Relaxed surfaces of LiReO4 (P-1)

Miller indices refer to the conventional cell with roughly a = 6.9 Å, b = 7.0 Å, c = 7.0 Å, alpha = 85.2°, beta = 78.9°, gamma = 76.9°. A slab's termination, or an adsorbate's site, needn't be the most stable one. Unless it was free, the lattice is the bulk crystal's, which may come from another functional.

A (001) slab (8 Li, 32 O and 8 Re atoms), relaxed in r2SCAN with the first 20 atoms held:
48
Lattice="6.91 0 0 1.5854 6.8024 0 0 0 26.87" pbc="T T F"
Re 0.713 1.792 11.542
O 3.787 0.231 11.615
Re 5.651 5.337 11.655
O 6.054 2.43 11.875
Li 4.024 2.348 11.989
O 0.772 0.182 12.131
O 4.188 4.579 12.211
Li 2.148 4.94 12.214
O 1.955 2.745 12.323
O 7.011 5.07 12.709
O 4.196 2.317 14.161
O 2.342 4.642 14.547
O 1.939 0.403 14.739
Li 2.149 2.447 14.656
O 7.019 2.808 14.659
Li 7.183 5.039 14.881
O 5.153 4.957 14.995
Re 5.556 2.05 15.215
O 5.835 0.354 15.255
Re 3.584 5.595 15.328
O 2.762 2.054 7.333
O 5.599 2.562 7.637
O 0.453 0.106 7.723
O 7.846 4.304 7.697
Li 0.744 2.125 7.825
O 3.767 4.721 7.903
Li 5.802 4.729 8.121
O 4.45 0.075 8.313
Re 4.177 1.778 8.283
Re 2.202 5.313 8.343
O 0.953 1.826 9.841
O 3.91 2.354 9.885
O 6.011 4.765 10.075
O 2.076 5.299 10.061
O 2.221 2.088 16.809
O 5.196 2.622 16.795
O 7.297 5.033 16.985
O 3.343 5.561 17.029
Re 2.095 2.074 18.527
O 5.172 0.509 18.557
Re 7.03 5.609 18.587
Li 5.405 2.658 18.749
O 7.44 2.666 18.967
Li 3.553 5.262 19.045
O 2.258 0.479 19.147
O 3.361 3.083 19.173
O 5.608 4.825 19.233
O 1.535 5.333 19.537

A (010) slab (8 Li, 32 O and 8 Re atoms), relaxed in r2SCAN with the first 20 atoms held:
48
Lattice="6.91 0 0 -1.3557 6.9074 0 0 0 26.311" pbc="T T F"
Re 0.943 1.54 11.336
Re 4.43 4.766 11.438
O 1.194 3.235 11.461
O 3.07 5.808 11.749
Li 4.254 1.07 11.872
O 4.077 3.162 11.941
Li 1.023 5.309 11.858
O 6.284 1.181 11.959
O -1.017 5.29 12.219
O 2.185 0.719 12.255
O 4.418 0.753 14.092
O 1.216 5.325 14.056
O 6.234 2.882 14.37
O 4.027 4.863 14.352
Li -0.853 4.974 14.439
Li 2.377 0.735 14.453
O 0.331 0.235 14.562
O 2.207 2.809 14.85
Re 5.88 1.278 14.873
Re 2.458 4.504 14.975
O 2.793 1.058 7.321
O 2.398 5.211 7.447
O -0.437 5.72 7.389
O 5.626 0.594 7.498
O 4.557 3.213 7.467
Li 0.783 1.026 7.742
Li 4.435 5.236 7.736
Re 4.287 1.598 7.997
O 0.584 3.159 8.024
Re 0.866 4.855 8.161
O 0.998 1.023 9.701
O 4.164 1.53 9.715
O 4.702 4.797 9.739
O 0.921 5.327 9.814
O 2.48 0.717 16.497
O 5.609 1.247 16.572
O -0.763 4.514 16.596
O 2.403 5.02 16.611
Re 2.534 1.189 18.15
O 2.817 2.885 18.287
Re 6.024 4.445 18.315
Li 5.876 0.808 18.575
Li 2.618 5.018 18.569
O 5.753 2.831 18.845
O 4.685 5.449 18.813
O 3.837 0.324 18.922
O 1.003 0.833 18.864
O 0.608 4.986 18.99

A (100) slab (8 Li, 32 O and 8 Re atoms), relaxed in r2SCAN with the first 23 atoms held:
48
Lattice="6.9847 0 0 0.5924 7.0142 0 0 0 28.1048" pbc="T T F"
O 6.386 0.318 11.553
O 4.185 2.33 11.717
Li 4.176 0.162 11.934
O 6.973 3.21 11.896
O 4.709 5.086 12.143
O 2.653 6.852 12.246
Re 4.234 3.615 12.892
Re 1.064 7.008 12.885
O 2.645 3.771 13.531
O 0.589 5.537 13.634
Li 0.529 3.448 13.843
O 4.717 0.399 13.881
O 0.521 1.279 14.06
O 5.304 3.291 14.224
Re 4.452 0.371 15.587
O 2.897 1.026 15.897
O 0.612 3.495 15.974
Li 0.858 1.154 16.138
O 5.153 5.755 16.119
Li 5.415 3.658 16.26
O 1.713 6.071 16.279
O 5.662 1.317 16.425
O 3.377 3.786 16.501
O 3.879 6.284 7.241
Re 3.519 6.146 8.896
O 1.903 6.702 9.165
O 5.955 2.213 9.428
O 3.71 4.494 9.376
O 6.937 4.834 9.605
Li 6.918 6.884 9.637
O 4.054 0.149 9.791
Li 3.825 2.482 9.762
O 1.737 2.623 9.767
Re 7.157 3.221 10.17
Re 1.824 4.443 16.811
O 0.89 1.438 18.285
Li 5.701 1.315 18.434
O 5.754 3.491 18.382
O 1.571 4.429 18.514
O 6.244 6.286 18.849
O 3.644 1.097 18.857
Re 2.069 1.219 19.557
Re 5.803 4.777 19.57
O 4.224 4.882 20.253
Li 2.148 4.676 20.429
O 2.245 6.805 20.425
O 2.065 2.563 20.629
O 6.92 4.427 20.828

A (01-1) slab (12 Li, 48 O and 12 Re atoms), relaxed in r2SCAN:
72
Lattice="6.91 0 0 -2.9411 9.8975 0 0 0 30.531" pbc="T T F"
O 4.181 2.244 7.178
O 1.307 2.416 7.195
Li 6.198 2.331 7.763
Re 2.757 2.461 8.142
O 2.856 3.996 8.917
O 6.372 0.828 8.984
O -0.916 3.615 9.247
O 2.681 1.199 9.324
O 0.802 5.656 10.095
Re -0.661 4.82 10.458
Li 2.834 5.348 10.453
O 4.886 5.902 10.492
Re 6.203 0.152 10.557
O 1.728 9.253 10.654
Li -0.282 9.584 10.733
O -2.348 8.928 10.83
O 3.06 3.764 11.659
O 6.275 1.375 11.762
O -0.495 4.081 12.004
O 2.659 6.885 11.978
O -0.142 7.627 12.026
O 2.44 1.072 12.108
Li 4.734 7.289 12.194
Re 2.821 2.568 12.868
Re 1.333 7.485 12.933
Li -0.569 2.624 13.471
O 1.724 9.022 13.599
O 4.933 5.896 13.706
O 4.307 2.428 13.757
O 1.487 3.095 13.846
O -2.309 8.557 14.069
O 1.066 6.351 14.198
O 2.457 0.58 14.953
O 6.548 1.106 15.042
Li 4.489 0.57 15.116
Re -2.051 9.796 15.228
Re 4.894 5.269 15.303
Li 1.296 4.597 15.415
O -0.764 4.06 15.489
O 3.327 4.587 15.578
O 1.777 8.713 16.333
O -1.758 6.507 16.462
O 4.297 2.072 16.685
O 1.477 2.739 16.774
O -2.09 9.168 16.825
O 1.119 6.042 16.931
Li -0.557 2.543 17.06
Re 1.51 7.579 17.598
Re 2.963 2.599 17.663
Li -1.891 7.775 18.337
O 3.344 4.095 18.423
O 6.28 1.086 18.527
O 2.985 7.438 18.505
O 0.184 8.179 18.553
O -0.491 3.791 18.769
O 2.724 1.403 18.872
O -1.719 6.136 19.701
Li 3.125 5.48 19.798
O 1.115 5.812 19.877
Re -0.419 5.015 19.974
O -2.043 9.162 20.039
Re 6.445 0.347 20.073
Li 0.009 9.717 20.078
O 2.041 9.408 20.436
O 3.103 3.968 21.207
O -0.21 1.551 21.284
O -0.588 4.339 21.547
O 2.928 1.171 21.614
Re 3.027 2.706 22.389
Li -0.414 2.835 22.768
O 4.477 2.751 23.336
O 1.603 2.923 23.353

A (011) slab (12 Li, 48 O and 12 Re atoms), relaxed in r2SCAN:
72
Lattice="6.91 0 0 0.2298 9.4872 0 0 0 31.407" pbc="T T F"
O 0.828 2.12 7.365
O 3.702 2.124 7.549
Li 5.739 2.096 8.075
Re 2.202 2.272 8.405
O 2.156 3.827 9.144
O 5.806 0.547 9.235
O 2.121 1.029 9.609
O 5.989 3.295 9.631
O 4.382 5.451 10.308
Li 2.35 5.103 10.681
Re 5.752 4.532 10.813
Re 5.865 9.379 10.818
O 0.307 5.473 10.905
O 4.368 8.519 10.886
Li 2.377 8.984 10.918
O 0.333 8.368 11.158
O 2.506 3.516 11.881
O 5.581 1.138 12.002
O 2.558 6.719 12.2
O 5.433 3.805 12.339
O 2.21 0.758 12.383
O 5.39 6.628 12.749
Li 0.506 6.79 12.696
Re 2.247 2.323 13.088
Re 3.813 6.868 13.409
Li 5.607 2.356 13.776
O 0.717 2.622 13.823
O 3.762 8.426 14.128
O 3.54 2.417 14.257
O 0.661 5.419 14.32
O 0.714 8.098 14.364
O 3.559 5.65 14.596
O 5.767 0.719 15.121
Li 3.736 0.371 15.583
O 5.764 3.692 15.635
Re 0.458 9.249 15.614
O 1.704 0.673 15.773
Li 3.732 3.993 15.824
Re 0.329 4.603 15.793
O 1.701 3.646 16.286
O 4.138 8.202 16.811
O 6.983 5.753 17.043
O 7.037 8.432 17.087
O 3.928 1.947 17.15
O 3.935 5.426 17.279
O 6.751 1.743 17.584
Li 1.861 2.009 17.632
Re 3.884 6.984 17.998
Re 5.22 2.042 18.319
Li 0.281 7.062 18.711
O 2.307 7.223 18.658
O 5.257 3.606 19.024
O 2.034 0.559 19.068
O 5.14 7.132 19.207
O 1.887 3.227 19.405
O 4.962 0.848 19.526
O 0.454 5.484 20.249
Li 5.321 4.868 20.489
O 3.329 5.333 20.521
O 0.48 8.379 20.502
Re 1.832 4.473 20.589
Re 1.945 9.32 20.594
Li 5.347 8.748 20.726
O 3.315 8.4 21.099
O 1.479 1.07 21.776
O 5.346 3.335 21.799
O 1.662 3.817 22.172
O 5.312 0.537 22.264
Re 5.266 2.092 23.002
Li 1.729 2.268 23.332
O 3.766 2.241 23.858
O 6.64 2.244 24.042

A (101) slab (8 Li, 32 O and 8 Re atoms), relaxed in r2SCAN:
48
Lattice="6.9847 0 0 -0.9761 8.8096 0 0 0 23.7875" pbc="T T F"
O 5.427 2.37 7.224
O 5.757 8.704 7.187
O 1.308 2.196 7.39
O 0.479 5.601 7.541
O 4.592 5.587 7.537
Li 3.388 2.239 7.715
Re 6.779 1.469 7.838
Li 2.548 5.406 7.925
Re 6.025 5.616 8.504
O 3.733 0.628 8.771
O 3.091 3.749 9.008
O 2.36 6.72 9.318
O 6.056 4.216 9.528
O 5.977 6.999 9.534
O 6.685 1.351 9.581
Re 2.413 8.293 10.016
Re 3.276 3.696 10.746
O 0.887 8.684 10.685
Li 5.832 8.541 10.86
Li 6.541 2.903 11.029
O 4.379 2.448 11.227
O 3.83 5.202 11.35
O 3.65 8.345 11.251
O 1.735 3.327 11.41
O -0.484 4.495 12.438
O 1.611 6.37 12.378
O 6.681 1.352 12.536
O 5.952 7.249 12.56
Li 3.789 6.795 12.759
Li 4.498 1.157 12.927
Re 0.069 6.002 13.042
O 2.459 1.014 13.103
Re 0.933 1.405 13.771
O 3.645 8.347 14.206
O 4.353 2.699 14.253
O 4.275 5.481 14.259
O 0.985 2.978 14.47
O 0.255 5.949 14.78
O 0.589 0.26 15.016
Re 4.305 4.081 15.284
Li 0.798 4.291 15.863
Re 3.552 8.229 15.949
Li -0.043 7.458 16.072
O 2.867 4.097 16.247
O 5.739 4.11 16.251
O 2.038 7.501 16.397
O 4.574 0.993 16.6
O 4.903 7.328 16.564

A (10-1) slab (12 Li, 48 O and 12 Re atoms), relaxed in r2SCAN with the first 40 atoms held:
72
Lattice="6.9847 0 0 2.1609 10.5529 0 0 0 30.5759" pbc="T T F"
O 3.148 2.074 11.661
O 4.709 9.724 11.768
O 5.413 0.458 12.645
O 1.328 3.828 12.837
O 6.973 8.108 12.752
Li 6.275 4.078 12.944
Re 2.883 3.122 13.006
O 4.093 4.385 13.065
O 4.185 7.311 13.166
Re 4.234 9.048 13.274
O 2.645 9.571 13.673
Li 7.514 9.515 14.119
O 6.386 5.642 14.3
O 2.992 2.187 14.444
O 6.537 2.533 14.37
O 5.304 9.632 14.514
Li 4.176 5.759 14.695
O 2.06 5.703 15.141
Re 7.456 6.225 15.54
O 7.506 7.962 15.648
O 5.436 0.336 15.749
Re 6.646 1.598 15.808
Li 3.255 0.642 15.87
O 1.216 0.893 15.977
O 4.717 7.165 16.062
O 4.117 4.262 16.168
O 6.981 5.549 17.046
O 6.381 2.646 17.153
O 2.897 8.919 17.238
Li 7.843 9.169 17.345
Re 4.452 8.214 17.407
O 5.662 9.476 17.466
O 3.592 1.849 17.566
Re 3.641 3.587 17.675
O 2.053 4.109 18.074
Li 6.922 4.053 18.52
O 5.794 0.18 18.701
O 4.561 7.278 18.845
O 8.106 7.625 18.771
O 4.712 4.17 18.915
O 4.016 7.711 7.162
O 2.093 9.298 8.437
Re 3.664 8.579 8.581
O 4.888 9.817 8.794
Li 7.106 9.561 8.864
O 4.857 0.668 9.882
O 3.725 7.493 9.931
O 7.104 7.957 9.95
Li 2.645 0.554 10.403
O 0.537 0.71 10.78
Re 5.914 1.192 11.17
O 5.909 2.905 11.345
O 5.97 5.844 11.405
Re 7.217 7.044 11.409
O 1.783 6.302 11.534
Li 3.865 6.263 11.49
Li 3.579 0.202 18.998
O 1.556 0.327 19.351
Re 6.957 0.797 19.845
O 6.89 2.51 19.914
O 6.931 5.49 20.134
Li 4.808 5.836 20.215
Re 8.228 6.643 20.183
O 2.749 5.819 20.274
O 5.753 9.695 20.714
O 6.578 0.167 21.403
O 8.122 7.672 21.567
O 5.221 7.119 21.758
Re 5.343 8.8 22.141
Li 8.689 9.218 22.631
O 3.796 9.294 22.745
O 6.562 9.098 23.329

A (20-1) slab (16 Li, 64 O and 16 Re atoms), relaxed in r2SCAN with the first 46 atoms held:
96
Lattice="6.9847 0 0 2.7532 16.6083 0 0 0 28.3564" pbc="T T F"
Re 2.883 1.633 11.632
Li 8.107 13.934 11.602
O 1.328 2.357 11.655
Li 6.275 2.571 11.825
O 4.093 2.834 12.023
O 5.897 13.943 12.014
Re 8.049 10.386 12.1
O 4.709 8.327 12.186
O 6.973 6.508 12.707
O 8.098 12.032 12.665
O 2.992 0.35 12.77
O 6.537 0.703 12.79
O 4.185 5.629 12.895
O 5.309 11.154 12.853
O 7.574 9.335 13.374
O 6.386 3.719 13.546
Re 4.234 7.276 13.46
O 8.189 14.827 13.537
Li 6.008 15.091 13.735
O 3.969 15.304 13.905
Re 9.399 16.029 13.929
Li 4.176 3.727 13.958
O 2.645 7.674 13.983
O 2.06 3.555 14.373
Li 7.514 7.502 14.399
Re 5.044 11.808 14.428
O 3.489 12.533 14.452
Li 8.436 12.746 14.621
O 5.304 7.51 14.81
O 6.254 13.01 14.819
Re 7.456 3.953 14.897
O 4.117 1.894 14.983
O 6.381 0.075 15.504
O 7.506 5.6 15.462
O 4.717 4.721 15.649
O 5.153 10.526 15.566
O 8.698 10.879 15.587
O 6.345 15.805 15.691
O 6.981 2.902 16.17
Re 3.641 0.843 16.256
O 7.597 8.395 16.334
O 8.547 13.895 16.343
Li 5.415 8.658 16.531
O 3.377 8.872 16.701
Re 1.822 9.596 16.725
Li 6.337 13.903 16.754
O 3.974 7.42 7.172
O 4.571 0.116 7.94
O 3.112 16.437 8.458
Li 5.192 16.413 8.587
Re 3.692 7.916 8.774
O 2.136 8.679 8.87
Re 5.784 0.086 9.17
O 4.954 9.033 9.245
Li 7.113 8.817 9.29
O 5.089 14.661 9.419
O 3.766 6.528 9.81
O 7.122 6.999 9.945
O 3.079 0.981 10.046
O 5.86 1.581 10.028
O 4.866 11.991 10.201
O 8.151 15.409 10.27
O 7.013 10.163 10.721
Re 4.743 13.615 10.745
O 6.018 4.586 10.851
Li 3.899 4.984 11.04
O 1.814 5.056 11.121
Li 4.83 10.099 11.054
Re 7.237 5.78 11.157
O 3.148 13.877 11.342
O 2.657 9.992 11.604
O 2.048 1.236 16.753
O 4.311 13.96 17.015
Re 4.453 5.449 17.199
O 2.892 6.173 17.236
Li 6.86 1.129 17.302
Li 7.791 6.245 17.316
O 5.672 6.643 17.505
O 4.677 1.066 17.635
Re 2.716 14.222 17.612
O 6.293 12.429 18.087
O 9.577 15.847 18.155
O 5.83 9.648 18.328
O 8.611 10.248 18.31
O 4.568 4.23 18.411
O 0.94 4.701 18.546
O 2.37 13.176 18.937
O 6.736 2.195 19.112
Li 4.577 2.412 19.066
Re 5.906 11.143 19.187
O 2.57 2.55 19.486
Re 1.014 3.313 19.583
Li 2.266 11.424 19.769
O 4.346 11.4 19.898
O 7.119 11.113 20.417
O 0.732 3.809 21.184

A (110) slab (8 Li, 32 O and 8 Re atoms), relaxed in r2SCAN with the first 21 atoms held:
48
Lattice="7.0391 0 0 0.743 8.6065 0 0 0 27.7209" pbc="T T F"
O 1.906 3.833 11.465
O 0.6 1.38 11.58
O 1.789 6.828 11.56
O 4.568 2.207 12.594
O 4.122 5.366 12.614
O 4.005 8.361 12.709
Li 1.843 8.417 12.981
Li 1.81 5.21 13.06
O 6.795 8.503 13.205
Re 4.546 0.696 13.414
O 6.782 5.039 13.487
Re 5.166 5.291 14.016
O 2.185 6.726 14.422
O 1.854 3.72 14.477
O 1.383 0.977 14.625
O 5.116 6.771 14.904
O 4.313 1.022 15.106
O 4.644 4.027 15.052
Re 1.332 2.456 15.513
O 6.756 2.709 16.042
Re 1.953 7.051 16.115
O 2.301 1.007 7.452
O 5.116 0.825 7.748
Li 0.227 1.038 7.968
Re 3.6 0.875 8.581
O 0.735 2.55 9.087
O 0.875 8.187 9.221
O 0.804 5.405 9.337
O 4.085 8.04 9.503
O 3.617 2.224 9.667
Re 0.613 6.833 10.253
Re 0.594 2.899 10.768
O 6.063 6.857 10.919
O 6.113 3.671 11.01
Li 4.034 3.456 11.197
Li 4.077 7.03 11.242
Li 4.677 2.626 16.384
O 7.52 7.912 16.399
Li 5.433 7.662 16.59
O 3.301 7.897 16.772
O 2.398 2.434 16.89
O 1.882 5.528 16.932
O 5.772 6.182 17.846
O 4.582 3.64 18.143
Li 2.213 3.975 18.108
O 7.372 4.024 18.794
Re 5.788 4.735 18.793
O 5.349 5.126 20.388

A (2-10) slab (16 Li, 64 O and 16 Re atoms), relaxed in r2SCAN with the first 46 atoms held:
96
Lattice="7.0391 0 0 -2.5064 16.7461 0 0 0 28.4119" pbc="T T F"
Re 5.865 1.314 11.682
Li 1.561 5.831 11.728
O -0.6 5.586 11.858
Li 2.182 0.42 12.03
O 4.403 16.694 12.006
O 4.25 0.878 12.074
Re 1.452 9.222 12.152
O 4.545 11.175 12.29
O 6.387 2.665 12.602
O 4.799 13.92 12.717
O 5.327 8.141 12.764
O 1.219 7.691 12.943
O 0.691 13.47 12.896
O 2.138 2.2 13.058
O 1.474 10.436 13.37
Re 4.567 12.388 13.508
O 4.275 3.987 13.586
Li 6.343 4.445 13.63
O 1.615 4.916 13.654
O -0.42 16.025 13.802
Li 4.457 15.78 13.932
Re 2.66 3.551 13.978
O 2.37 15.59 14.078
O 3.061 12.414 14.334
Re 5.277 7.707 14.434
Li 0.973 12.224 14.48
O -1.188 11.978 14.61
O -0.717 6.341 14.758
Li 1.594 6.812 14.782
O 3.662 7.27 14.826
Re 0.864 15.615 14.904
O 6.464 0.822 15.042
O -1.24 9.057 15.353
O -0.321 3.566 15.469
O 4.74 14.533 15.516
O 2.61 3.117 15.648
O 0.631 14.084 15.695
O 1.55 8.593 15.81
O 3.392 0.083 16.122
Re 6.485 2.035 16.26
O 3.688 10.38 16.338
Li -1.284 10.838 16.382
O 1.028 11.309 16.406
O 1.498 5.672 16.554
Li -0.663 5.426 16.684
Re 2.072 9.944 16.73
O 4.208 12.085 7.218
O 0.453 3.068 8.254
O 3.291 2.929 8.444
Li 5.372 3.092 8.685
Re 4.066 11.801 8.888
O 2.478 11.183 9.226
Re 1.804 2.994 9.328
O 5.3 10.651 9.368
O 5.095 4.815 9.546
Li 0.378 10.954 9.547
O 4.352 13.289 9.725
O 5.829 1.72 10.008
O 5.435 7.538 10.022
O 0.38 12.769 10.189
O 1.693 1.589 10.326
O 1.766 4.396 10.346
Re 5.137 6.022 10.776
Li 5.08 9.385 11.024
O 0.204 9.591 10.998
O 2.337 14.677 10.96
Li 4.392 14.793 11.007
O -0.382 15.336 11.025
O 2.95 9.153 11.324
Re 0.761 14.058 11.267
O 3.609 6.067 11.58
O 4.329 5.19 16.832
O 4.987 2.104 17.088
Re 4.669 13.945 17.145
O 0.694 1.667 17.414
Li 2.857 1.873 17.388
O -1.227 12.667 17.386
Li 1.039 13.21 17.405
O 3.094 13.326 17.452
Re 2.8 5.236 17.636
O -0.868 6.861 18.066
O -0.795 9.669 18.086
O -1.989 15.235 18.223
O 2.502 3.719 18.389
O 2.109 9.538 18.404
O 1.079 14.714 18.687
Li 0.52 0.303 18.865
O 2.842 6.442 18.866
O 2.637 0.607 19.044
Re -0.906 8.263 19.084
O 5.459 0.075 19.186
Re 1.365 16.203 19.524
Li 2.566 8.166 19.727
O 4.646 8.329 19.968
O 0.446 8.19 20.158
O 1.222 15.919 21.194

A (30-1) slab (24 Li, 96 O and 24 Re atoms), relaxed in r2SCAN with the first 80 atoms held:
144
Lattice="6.9847 0 0 3.3456 23.21 0 0 0 30.0309" pbc="T T F"
O 2.653 9.218 11.856
O 6.338 22.716 11.879
O 9.883 23.065 11.942
O 3.237 13.353 11.965
O 4.709 7.495 12.261
Re 8.049 9.55 12.424
Li 8.107 13.133 12.357
O 8.782 20.508 12.384
O 4.185 4.732 12.639
O 6.973 5.627 12.559
Li 6.6 20.746 12.612
O 5.897 13.091 12.766
O 4.562 20.938 12.806
Re 5.636 17.404 12.904
Re 9.992 21.654 12.917
O 4.082 18.121 13.015
O 6.386 2.757 13.056
O 8.098 11.116 13.183
Li 9.028 18.312 13.21
O 5.309 10.222 13.263
Re 4.234 6.299 13.398
O 6.846 18.55 13.438
Li 4.176 2.716 13.465
O 7.574 8.353 13.561
O 2.06 2.495 13.857
O 5.745 15.994 13.88
O 9.29 16.342 13.943
O 2.645 6.631 13.966
O 4.117 0.773 14.262
Re 0.472 2.827 14.425
Li 7.514 6.41 14.357
O 8.189 13.786 14.385
Li 6.008 14.024 14.613
O 6.938 21.22 14.64
O 9.727 22.114 14.56
O 5.304 6.368 14.767
O 3.969 14.215 14.807
Re 5.044 10.681 14.905
Re 2.415 14.932 14.918
O 3.489 11.398 15.016
O 9.139 19.245 15.057
O 7.506 4.394 15.184
Li 8.436 11.59 15.21
O 4.717 3.499 15.264
O 6.254 11.827 15.439
Re 6.987 22.786 15.399
Li 6.929 19.203 15.466
O 6.981 1.631 15.562
O 5.153 9.271 15.881
O 1.713 9.619 15.944
O 4.814 18.982 15.858
O 5.398 23.118 15.967
O 6.87 17.26 16.263
O 7.597 7.063 16.386
Re 3.225 19.314 16.425
Li 10.267 22.897 16.358
Li 5.415 7.301 16.614
O 6.345 14.497 16.641
O 9.134 15.391 16.561
O 3.377 7.492 16.808
O 8.057 22.856 16.768
Re 4.452 3.959 16.906
Re 1.822 8.209 16.919
O 2.897 4.675 17.017
O 8.547 12.522 17.058
Li 0.858 4.867 17.211
O 3.274 20.881 17.185
O 7.47 19.986 17.265
O 5.662 5.105 17.44
Re 6.395 16.063 17.4
Li 6.337 12.481 17.467
O 2.75 18.118 17.563
O 4.561 2.548 17.882
O 1.121 2.897 17.945
O 4.221 12.26 17.859
O 4.806 16.395 17.968
O 6.277 10.537 18.264
O 7.005 0.34 18.387
Re 2.633 12.591 18.426
Li 2.69 16.174 18.359
O 3.976 7.146 7.198
Re 3.704 7.444 8.849
O 2.143 8.179 9.048
O 7.393 16.34 9.063
O 3.357 0.415 9.264
O 4.962 8.51 9.44
Li 7.115 8.287 9.462
O 3.797 5.941 9.71
O 3.15 15.902 9.654
Li 5.243 15.929 9.664
O 7.117 6.392 9.861
O 5.314 14.068 10.178
Re 8.555 16.152 10.326
O 6.057 3.872 10.498
Li 3.898 4.222 10.746
Re 2.913 0.884 10.837
O 1.317 1.544 10.797
O 1.827 4.36 10.846
O 4.808 11.373 10.757
Re 7.244 5.057 10.943
O 7.005 9.497 11.034
Li 6.368 1.819 11.314
Li 4.814 9.392 11.346
O 8.076 14.79 11.285
O 5.839 16.956 11.25
O 8.636 17.563 11.317
O 4.052 2.113 11.391
Re 4.813 12.964 11.406
O 1.566 8.679 18.556
Li 4.876 0.57 18.694
O 2.811 0.739 18.651
O 5.751 7.754 18.689
O 7.444 16.101 18.782
Re 1.278 1.463 18.88
Re 7.217 20.516 18.895
O 5.656 21.228 19.036
O 2.613 14.174 19.099
Li 3.573 21.277 19.109
O 0.922 5.816 19.151
Li 5.731 5.756 19.346
O 8.438 21.66 19.348
Re 5.806 9.343 19.421
O 2.11 11.458 19.617
O 3.683 5.714 19.718
O 7.34 19.152 19.941
O 4.222 9.685 20.012
O 3.717 19.58 20.116
Li 2.125 9.497 20.289
Re 2.126 5.987 20.402
O 2.538 17.021 20.359
Li 7.371 17.264 20.37
O 5.279 1.349 20.523
O 1.171 1.886 20.549
O 5.739 4.133 20.55
O 6.901 9.387 20.744
O 5.355 17.336 20.796
Re 3.793 18.074 20.972
O 2.098 7.563 21.088
Re 5.361 2.753 21.526
O 1.785 4.827 21.632
Li 1.713 2.954 22.147
O 3.811 2.941 22.276
O 3.496 18.367 22.621
O 6.599 2.596 22.722
